Relaxed structures from a DFT study of CH2CHCCH2 adsorbed on Mo(110)

They can include metastable forms and reference structures, such as a clean host or a free molecule. Learned potentials proposed many of the starting structures, and made any amorphous part.

A slab (C4H5Mo64), relaxed in rev-vdW-DF2 with the first 32 atoms held:
73
Lattice="10.9074 0 0 -3.6358 10.2836 0 0 0 22.5" pbc="T T F"
Mo 0 0 6
Mo 2.727 0 6
Mo 5.454 0 6
Mo 8.181 0 6
Mo -0.909 2.571 6
Mo 1.818 2.571 6
Mo 4.545 2.571 6
Mo 7.272 2.571 6
Mo -1.818 5.142 6
Mo 0.909 5.142 6
Mo 3.636 5.142 6
Mo 6.363 5.142 6
Mo -2.727 7.713 6
Mo 0 7.713 6
Mo 2.727 7.713 6
Mo 5.454 7.713 6
Mo 0.909 1.285 8.226
Mo 3.636 1.285 8.226
Mo 6.363 1.285 8.226
Mo 9.089 1.285 8.226
Mo 0 3.856 8.226
Mo 2.727 3.856 8.226
Mo 5.454 3.856 8.226
Mo 8.181 3.856 8.226
Mo -0.909 6.427 8.226
Mo 1.818 6.427 8.226
Mo 4.545 6.427 8.226
Mo 7.272 6.427 8.226
Mo -1.818 8.998 8.226
Mo 0.909 8.998 8.226
Mo 3.636 8.998 8.226
Mo 6.363 8.998 8.226
Mo 7.277 2.597 10.445
Mo 6.382 5.161 10.44
Mo -0.012 7.696 10.447
Mo -0.937 10.256 10.427
Mo 5.435 0 10.462
Mo 8.17 0.006 10.474
Mo 10.901 0.001 10.458
Mo -0.909 2.571 10.46
Mo 1.82 2.568 10.466
Mo 4.557 2.576 10.47
Mo -1.812 5.141 10.468
Mo 0.921 5.134 10.475
Mo 3.649 5.138 10.479
Mo 2.72 7.722 10.469
Mo 5.449 7.719 10.463
Mo 8.173 7.707 10.464
Mo 0.892 1.297 12.614
Mo 3.549 1.278 12.596
Mo 9.092 1.293 12.601
Mo 8.166 3.85 12.596
Mo 0.022 3.86 12.605
Mo -0.913 6.442 12.597
Mo 1.849 6.425 12.602
Mo 7.268 6.407 12.59
Mo 4.527 6.468 12.603
Mo -1.818 9.006 12.591
Mo 0.911 9.034 12.632
Mo 3.669 8.997 12.638
Mo 6.37 9.009 12.606
Mo 6.373 1.267 12.683
Mo 5.439 3.848 12.651
Mo 2.731 3.913 12.707
C 4.745 1.904 14.248
C 2.273 10 14.412
C 4.362 3.305 14.527
H 1.271 9.459 14.601
C 5.792 1.133 14.829
H 3.259 3.404 14.767
H 3.052 9.444 14.975
H 4.89 3.858 15.326
H 6.447 1.52 15.62

A slab (C4H5Mo64), relaxed in rev-vdW-DF2 with the first 32 atoms held:
73
Lattice="10.9074 0 0 -3.6358 10.2836 0 0 0 22.5" pbc="T T F"
Mo 0 0 6
Mo 2.727 0 6
Mo 5.454 0 6
Mo 8.181 0 6
Mo -0.909 2.571 6
Mo 1.818 2.571 6
Mo 4.545 2.571 6
Mo 7.272 2.571 6
Mo -1.818 5.142 6
Mo 0.909 5.142 6
Mo 3.636 5.142 6
Mo 6.363 5.142 6
Mo -2.727 7.713 6
Mo 0 7.713 6
Mo 2.727 7.713 6
Mo 5.454 7.713 6
Mo 0.909 1.285 8.226
Mo 3.636 1.285 8.226
Mo 6.363 1.285 8.226
Mo 9.089 1.285 8.226
Mo 0 3.856 8.226
Mo 2.727 3.856 8.226
Mo 5.454 3.856 8.226
Mo 8.181 3.856 8.226
Mo -0.909 6.427 8.226
Mo 1.818 6.427 8.226
Mo 4.545 6.427 8.226
Mo 7.272 6.427 8.226
Mo -1.818 8.998 8.226
Mo 0.909 8.998 8.226
Mo 3.636 8.998 8.226
Mo 6.363 8.998 8.226
Mo -0.021 7.695 10.443
Mo 2.724 0.004 10.46
Mo 8.186 0.021 10.456
Mo 10.906 0 10.458
Mo -0.904 2.571 10.469
Mo 1.823 2.568 10.465
Mo 4.555 2.563 10.467
Mo 7.288 2.582 10.454
Mo 0.897 5.128 10.45
Mo 3.631 5.146 10.465
Mo 6.364 5.144 10.456
Mo 9.086 5.138 10.467
Mo 2.713 7.715 10.472
Mo 5.445 7.718 10.472
Mo 8.178 7.715 10.457
Mo 1.833 10.279 10.467
Mo 0.923 1.29 12.604
Mo 6.382 1.305 12.636
Mo 9.092 1.273 12.604
Mo 2.766 3.833 12.595
Mo 8.19 3.849 12.593
Mo -0.002 3.867 12.6
Mo 5.43 3.895 12.599
Mo -0.903 6.44 12.6
Mo 4.592 6.404 12.629
Mo 7.284 6.43 12.603
Mo 1.815 6.456 12.623
Mo -1.842 9.011 12.608
Mo 0.841 9.018 12.64
Mo 6.368 9.003 12.607
Mo 3.643 1.302 12.665
Mo 3.666 8.946 12.707
C 2.038 9.436 14.285
C 5.174 0.537 14.416
C 3.246 7.324 14.415
H 2.252 6.77 14.602
H 6.015 1.302 14.664
C 3.101 8.726 14.872
H 4.032 6.76 14.961
H 4.427 0.727 15.206
H 3.742 9.12 15.669

A slab (C4H5Mo64), relaxed in rev-vdW-DF2 with the first 32 atoms held:
73
Lattice="10.9074 0 0 -3.6358 10.2836 0 0 0 22.5" pbc="T T F"
Mo 0 0 6
Mo 2.727 0 6
Mo 5.454 0 6
Mo 8.181 0 6
Mo -0.909 2.571 6
Mo 1.818 2.571 6
Mo 4.545 2.571 6
Mo 7.272 2.571 6
Mo -1.818 5.142 6
Mo 0.909 5.142 6
Mo 3.636 5.142 6
Mo 6.363 5.142 6
Mo -2.727 7.713 6
Mo 0 7.713 6
Mo 2.727 7.713 6
Mo 5.454 7.713 6
Mo 0.909 1.285 8.226
Mo 3.636 1.285 8.226
Mo 6.363 1.285 8.226
Mo 9.089 1.285 8.226
Mo 0 3.856 8.226
Mo 2.727 3.856 8.226
Mo 5.454 3.856 8.226
Mo 8.181 3.856 8.226
Mo -0.909 6.427 8.226
Mo 1.818 6.427 8.226
Mo 4.545 6.427 8.226
Mo 7.272 6.427 8.226
Mo -1.818 8.998 8.226
Mo 0.909 8.998 8.226
Mo 3.636 8.998 8.226
Mo 6.363 8.998 8.226
Mo 0.894 5.116 10.438
Mo 3.619 5.119 10.442
Mo 0.015 0.014 10.452
Mo 5.447 0.003 10.461
Mo 8.192 0.024 10.451
Mo -0.909 2.576 10.463
Mo 1.825 2.561 10.467
Mo 4.547 2.565 10.454
Mo 7.269 2.579 10.457
Mo 9.08 5.148 10.469
Mo 6.352 5.153 10.477
Mo 0.01 7.703 10.474
Mo 2.723 7.695 10.476
Mo 5.445 7.722 10.454
Mo 8.17 7.716 10.463
Mo -0.891 10.272 10.473
Mo 0.896 1.296 12.597
Mo 3.653 1.262 12.608
Mo 6.351 1.327 12.616
Mo 9.098 1.309 12.591
Mo 2.739 3.847 12.582
Mo 5.463 3.837 12.602
Mo 0.024 3.862 12.59
Mo 8.181 3.863 12.608
Mo -0.964 6.442 12.59
Mo 7.238 6.411 12.644
Mo -1.797 8.969 12.601
Mo 6.395 9.003 12.624
Mo 3.658 9.117 12.583
Mo 1.822 6.445 12.652
Mo 4.525 6.423 12.67
Mo 0.913 8.985 12.707
C 4.301 7.886 14.247
C 5.718 7.53 14.445
C 1.802 7.56 14.578
H 6.369 8.449 14.636
C 3.201 7.098 14.721
H 1.705 8.678 14.738
H 1.096 7.05 15.246
H 5.989 6.844 15.264
H 3.381 6.292 15.447

A slab (C4H5Mo64), relaxed in rev-vdW-DF2 with the first 32 atoms held:
73
Lattice="10.9074 0 0 -3.6358 10.2836 0 0 0 22.5" pbc="T T F"
Mo 0 0 6
Mo 2.727 0 6
Mo 5.454 0 6
Mo 8.181 0 6
Mo -0.909 2.571 6
Mo 1.818 2.571 6
Mo 4.545 2.571 6
Mo 7.272 2.571 6
Mo -1.818 5.142 6
Mo 0.909 5.142 6
Mo 3.636 5.142 6
Mo 6.363 5.142 6
Mo -2.727 7.713 6
Mo 0 7.713 6
Mo 2.727 7.713 6
Mo 5.454 7.713 6
Mo 0.909 1.285 8.226
Mo 3.636 1.285 8.226
Mo 6.363 1.285 8.226
Mo 9.089 1.285 8.226
Mo 0 3.856 8.226
Mo 2.727 3.856 8.226
Mo 5.454 3.856 8.226
Mo 8.181 3.856 8.226
Mo -0.909 6.427 8.226
Mo 1.818 6.427 8.226
Mo 4.545 6.427 8.226
Mo 7.272 6.427 8.226
Mo -1.818 8.998 8.226
Mo 0.909 8.998 8.226
Mo 3.636 8.998 8.226
Mo 6.363 8.998 8.226
Mo 8.182 0.001 10.449
Mo 10.901 0.009 10.444
Mo 3.632 5.147 10.445
Mo 5.446 0.025 10.468
Mo -0.904 2.569 10.459
Mo 1.826 2.561 10.477
Mo 4.558 2.586 10.451
Mo 7.29 2.573 10.467
Mo 0.909 5.136 10.459
Mo 6.362 5.147 10.476
Mo 9.092 5.13 10.467
Mo -0.009 7.692 10.454
Mo 2.719 7.721 10.466
Mo 5.454 7.715 10.453
Mo 8.175 7.704 10.468
Mo -0.897 10.27 10.479
Mo 6.39 1.244 12.617
Mo 0.885 1.297 12.621
Mo 9.099 1.282 12.602
Mo -0.005 3.871 12.616
Mo 2.706 3.889 12.614
Mo 5.424 3.887 12.571
Mo 8.194 3.864 12.602
Mo -0.851 6.431 12.631
Mo 1.879 6.377 12.609
Mo 4.546 6.424 12.621
Mo 7.27 6.422 12.589
Mo -1.904 9.042 12.581
Mo 3.665 8.97 12.597
Mo 6.346 8.998 12.607
Mo 3.599 1.304 12.734
Mo 0.958 8.936 12.69
C 4.199 0.168 14.387
C -0.635 8.31 14.365
C 5.083 1.296 14.55
H -1.647 8.837 14.569
H 6.202 1.044 14.658
H -0.695 7.312 14.86
C 0.451 9.155 14.901
H 4.847 2.062 15.299
H 1.096 8.784 15.705

A slab (C4H5Mo64), relaxed in rev-vdW-DF2 with the first 32 atoms held:
73
Lattice="10.9074 0 0 -3.6358 10.2836 0 0 0 22.5" pbc="T T F"
Mo 0 0 6
Mo 2.727 0 6
Mo 5.454 0 6
Mo 8.181 0 6
Mo -0.909 2.571 6
Mo 1.818 2.571 6
Mo 4.545 2.571 6
Mo 7.272 2.571 6
Mo -1.818 5.142 6
Mo 0.909 5.142 6
Mo 3.636 5.142 6
Mo 6.363 5.142 6
Mo -2.727 7.713 6
Mo 0 7.713 6
Mo 2.727 7.713 6
Mo 5.454 7.713 6
Mo 0.909 1.285 8.226
Mo 3.636 1.285 8.226
Mo 6.363 1.285 8.226
Mo 9.089 1.285 8.226
Mo 0 3.856 8.226
Mo 2.727 3.856 8.226
Mo 5.454 3.856 8.226
Mo 8.181 3.856 8.226
Mo -0.909 6.427 8.226
Mo 1.818 6.427 8.226
Mo 4.545 6.427 8.226
Mo 7.272 6.427 8.226
Mo -1.818 8.998 8.226
Mo 0.909 8.998 8.226
Mo 3.636 8.998 8.226
Mo 6.363 8.998 8.226
Mo 6.378 5.165 10.442
Mo 5.473 7.735 10.438
Mo 5.447 0.01 10.463
Mo 8.171 0.007 10.469
Mo 1.799 2.552 10.451
Mo 4.533 2.576 10.455
Mo 7.257 2.577 10.477
Mo 9.99 2.571 10.457
Mo -1.812 5.141 10.454
Mo 0.904 5.147 10.461
Mo 3.651 5.152 10.476
Mo -2.715 7.71 10.467
Mo 0.016 7.7 10.473
Mo 2.739 7.707 10.473
Mo -0.918 10.265 10.452
Mo 7.267 10.282 10.463
Mo 0.888 1.27 12.591
Mo 3.642 1.252 12.623
Mo 6.365 1.323 12.644
Mo 9.083 1.283 12.608
Mo 2.622 3.796 12.584
Mo -0.043 3.854 12.616
Mo 8.202 3.854 12.602
Mo -0.882 6.418 12.608
Mo 7.284 6.419 12.582
Mo -1.832 9.007 12.597
Mo 0.943 8.989 12.601
Mo 3.603 9.046 12.589
Mo 6.365 8.974 12.59
Mo 5.449 3.878 12.672
Mo 1.831 6.429 12.706
Mo 4.529 6.419 12.65
C 3.994 3.603 14.249
C 4.799 2.384 14.448
H 4.146 1.466 14.639
C 3.472 6.067 14.578
C 4.372 4.902 14.723
H 2.384 5.787 14.736
H 3.716 6.903 15.245
H 5.539 2.356 15.266
H 5.192 5.001 15.448
